Relaxed point defects in BN (P63/mmc)

Each is one defect in a periodic cell, named by the atoms that it adds and removes. Nearby atoms may have rearranged, and its site needn't be the most stable one. Unless it was free, the lattice is the bulk crystal's, which may come from another functional.

One N vacancy (B48N47, charge -3), loosely relaxed in r2SCAN+rVV10:
95
Lattice="3.7494 -6.4942 6.5865 -7.4988 0 6.5865 -4.9992 -8.6589 0" pbc="T T T"
N -2.692 -7.3 1.593
B -4.097 -6.589 1.56
N -1.32 -5.147 1.625
B -2.573 -4.418 1.649
N -3.824 -5.108 1.654
N -2.534 -2.957 1.661
N -0.038 -2.998 1.73
B -1.276 -2.241 1.755
N -3.791 -9.495 1.886
N -1.255 -0.818 1.915
B -5.01 -8.893 2.518
B -4.985 -8.59 4.243
N -6.244 -7.859 4.749
N -3.715 -7.858 4.726
N -4.978 -10.05 4.802
B -6.228 -6.44 4.794
B -3.731 -6.442 4.796
N -4.979 -5.691 4.82
B -6.21 -10.748 4.912
B -3.747 -10.746 4.913
B -1.239 -10.744 4.942
N -7.474 -10.031 4.912
N -2.483 -10.027 4.888
B -7.46 -8.571 4.874
B -2.5 -8.575 4.853
N -1.226 -7.863 4.944
B -1.231 -6.422 4.943
N -7.479 -5.696 4.912
N -2.478 -5.702 4.922
B -7.474 -4.259 4.929
B -4.976 -4.267 4.878
B -2.479 -4.262 4.947
N -6.229 -3.528 4.925
N -3.725 -3.531 4.932
B -3.718 -2.088 4.939
B -2.472 -12.913 5.038
N -3.724 -12.201 5.017
B -9.975 -8.579 4.982
B 0.017 -8.583 4.961
N -8.728 -7.858 4.964
B -8.727 -6.417 4.958
B 1.275 -6.419 4.983
N 0.025 -5.704 4.978
B 0.024 -4.256 4.997
N -1.229 -3.545 4.989
B -6.222 -2.092 4.953
N -4.975 -1.363 4.959
N -3.609 -13.771 8.196
B -4.892 -13.065 8.202
B -2.2 -13.069 8.153
N -7.509 -11.614 8.2
N -4.982 -11.611 8.203
N -2.47 -11.596 8.249
B -8.779 -10.902 8.211
B -6.242 -10.903 8.196
B -3.719 -10.897 8.23
N -8.806 -9.457 8.217
N -6.281 -9.453 8.198
N -3.761 -9.436 8.231
B -7.552 -8.742 8.195
B -5.024 -8.733 8.193
B -2.517 -8.696 8.237
N -7.59 -7.3 8.199
N -5.039 -7.287 8.203
N -2.514 -7.255 8.225
B -8.902 -6.6 8.195
B -6.317 -6.583 8.19
B -3.776 -6.557 8.204
B -1.24 -6.541 8.229
N -6.288 -5.143 8.196
N -3.758 -5.117 8.195
N -1.208 -5.102 8.212
B -7.558 -4.433 8.238
B -5.027 -4.411 8.188
B -2.483 -4.397 8.204
N -5.029 -2.975 8.197
B -1.268 -10.829 8.265
N -1.266 -9.388 8.261
B -10.089 -8.736 8.293
B -0.008 -8.693 8.259
N 0.013 -7.249 8.254
B 1.299 -6.545 8.326
B -6.289 -2.251 8.31
N -8.728 -12.179 11.54
N -7.475 -10.023 11.541
N -4.976 -10.027 11.544
N -3.727 -7.862 11.545
N -7.479 -14.355 11.585
B -7.488 -12.911 11.63
N -6.231 -12.189 11.59
B -6.231 -10.748 11.562
B -4.975 -8.583 11.552
N -6.224 -7.864 11.558
B -3.726 -6.418 11.574
N -4.975 -5.704 11.569

One N vacancy (B48N47, charge -2, atomic moments summing to 0.4 μB), loosely relaxed in r2SCAN+rVV10:
95
Lattice="3.7494 -6.4942 6.5865 -7.4988 0 6.5865 -4.9992 -8.6589 0" pbc="T T T"
N -2.685 -7.3 1.626
B -4.054 -6.57 1.613
N -3.813 -5.105 1.648
N -1.31 -5.148 1.625
B -2.556 -4.416 1.64
N -2.526 -2.962 1.645
N -0.029 -2.999 1.711
B -1.27 -2.25 1.735
N -3.785 -9.504 1.884
N -1.248 -0.827 1.904
B -5.007 -8.937 2.51
B -4.987 -8.578 4.236
N -6.25 -7.856 4.742
N -3.719 -7.855 4.728
N -4.984 -10.048 4.767
B -6.237 -6.44 4.823
B -3.733 -6.44 4.821
N -4.985 -5.696 4.837
B -6.217 -10.745 4.887
B -3.751 -10.744 4.887
B -1.246 -10.746 4.941
N -7.483 -10.03 4.894
N -2.486 -10.029 4.88
B -7.465 -8.572 4.867
B -2.505 -8.573 4.855
N -7.488 -5.697 4.931
N -2.482 -5.7 4.941
B -7.484 -4.26 4.943
B -4.982 -4.267 4.897
N -6.235 -3.534 4.934
N -3.734 -3.535 4.934
B -3.724 -2.089 4.933
B -2.484 -12.914 5.004
N -3.733 -12.198 4.992
B -9.981 -8.583 4.979
B 0.01 -8.585 4.968
N -8.736 -7.862 4.962
N -1.232 -7.864 4.954
B -8.733 -6.421 4.957
B -1.237 -6.422 4.957
B 1.266 -6.42 4.993
N 0.017 -5.702 4.985
B -2.484 -4.259 4.953
B 0.016 -4.255 4.987
N -1.234 -3.54 4.98
B -6.231 -2.094 4.961
N -4.983 -1.369 4.959
N -3.602 -13.768 8.23
B -4.894 -13.058 8.218
B -2.234 -13.047 8.209
N -7.503 -11.612 8.205
N -4.979 -11.609 8.209
N -2.471 -11.583 8.241
B -8.772 -10.899 8.211
B -6.243 -10.896 8.198
B -3.726 -10.888 8.22
B -1.262 -10.826 8.243
N -8.8 -9.454 8.219
N -6.274 -9.448 8.193
N -3.756 -9.432 8.216
N -1.258 -9.388 8.241
B -7.547 -8.738 8.196
B -5.018 -8.727 8.185
B -2.511 -8.694 8.221
B 0.001 -8.693 8.248
N -7.584 -7.295 8.203
N -5.032 -7.282 8.197
N -2.503 -7.253 8.215
B -8.89 -6.596 8.205
B -6.308 -6.581 8.191
B -3.767 -6.558 8.197
B -1.231 -6.54 8.224
N -6.28 -5.141 8.197
N -3.748 -5.117 8.196
N -1.2 -5.099 8.219
B -7.546 -4.433 8.231
B -5.017 -4.415 8.191
B -2.477 -4.395 8.207
N -5.018 -2.977 8.197
B -10.085 -8.743 8.307
N 0.022 -7.25 8.25
B 1.308 -6.55 8.333
B -6.278 -2.263 8.301
N -8.735 -12.19 11.545
N -7.484 -10.027 11.543
N -7.485 -14.359 11.575
B -7.489 -12.914 11.584
N -6.237 -12.192 11.567
B -6.238 -10.751 11.557
N -4.986 -10.029 11.552
B -4.984 -8.586 11.564
N -6.233 -7.865 11.57
N -3.734 -7.865 11.563
B -3.734 -6.42 11.587
N -4.983 -5.703 11.579

One interstitial N atom (B48N49, charge +3), loosely relaxed in r2SCAN+rVV10:
97
Lattice="3.7494 -6.4942 6.5865 -7.4988 0 6.5865 -4.9992 -8.6589 0" pbc="T T T"
N -2.485 -2.885 1.647
N -4.983 -7.215 1.738
N -1.236 -5.051 1.673
N -3.734 -5.048 1.699
B -2.483 -4.325 1.674
N 0.013 -2.886 1.669
B -1.237 -2.167 1.666
N -1.237 -0.723 1.682
N -3.734 -9.389 1.805
B -5.001 -8.676 1.76
N -2.478 -7.214 1.81
B -3.728 -6.472 1.77
B -2.531 -12.98 4.926
N -3.767 -12.265 4.924
B -6.258 -10.827 4.916
B -3.768 -10.818 4.939
B -1.273 -10.797 4.934
N -7.511 -10.102 4.894
N -5.014 -10.099 4.932
N -2.521 -10.096 4.948
B -9.923 -8.711 4.899
B -7.488 -8.662 4.903
B -5.009 -8.656 4.95
B -0.021 -8.653 4.942
N -8.75 -7.935 4.909
N -6.257 -7.934 4.925
B -8.749 -6.483 4.908
B -6.256 -6.493 4.929
B 1.208 -6.5 4.911
N -7.512 -5.774 4.912
N -5.009 -5.775 4.933
N -2.514 -5.773 4.941
N -0.02 -5.77 4.931
B -7.512 -4.329 4.907
B -5.012 -4.336 4.919
B -2.513 -4.333 4.921
B -0.021 -4.331 4.925
N -6.261 -3.609 4.912
N -3.763 -3.615 4.906
N -1.266 -3.608 4.918
B -6.267 -2.184 4.905
B -3.746 -2.187 4.893
N -5.009 -1.458 4.905
B -2.515 -8.652 4.973
N -3.763 -7.937 4.966
N -1.265 -7.936 4.968
B -3.761 -6.497 4.957
B -1.268 -6.495 4.952
N -11.216 -7.945 6.384
N -3.733 -13.709 8.231
B -4.986 -12.986 8.22
N -7.484 -11.546 8.248
N -4.982 -11.546 8.222
N -2.484 -11.544 8.242
B -6.233 -10.823 8.233
B -3.738 -10.819 8.226
N -6.235 -9.38 8.238
N -3.737 -9.378 8.219
N -1.237 -9.38 8.229
B -4.983 -8.657 8.219
B -2.488 -8.656 8.217
B 0.014 -8.658 8.222
N -4.986 -7.214 8.214
N -2.486 -7.214 8.219
N 0.015 -7.215 8.215
B -6.232 -6.496 8.226
B -3.736 -6.495 8.21
B -1.236 -6.494 8.207
B 1.261 -6.496 8.234
N -6.238 -5.05 8.224
N -3.736 -5.051 8.237
N -1.236 -5.051 8.224
B -7.486 -4.329 8.24
B -4.982 -4.332 8.237
B -2.484 -4.331 8.225
B -2.503 -12.976 8.26
B -8.729 -10.825 8.276
B -1.235 -10.818 8.252
N -8.732 -9.383 8.311
B -7.48 -8.661 8.27
N -7.485 -7.218 8.26
B -8.716 -6.485 8.307
N -4.984 -2.886 8.273
B -6.236 -2.183 8.305
B -9.965 -8.669 8.387
B -7.514 -12.88 11.48
N -8.773 -12.253 11.519
N -6.254 -12.256 11.483
B -6.261 -10.802 11.491
N -7.514 -10.098 11.515
N -5.01 -10.103 11.486
B -5.031 -8.67 11.479
N -6.267 -7.937 11.499
N -3.771 -7.95 11.471
B -3.859 -6.549 11.46
N -5.028 -5.769 11.491
N -7.525 -14.428 11.586
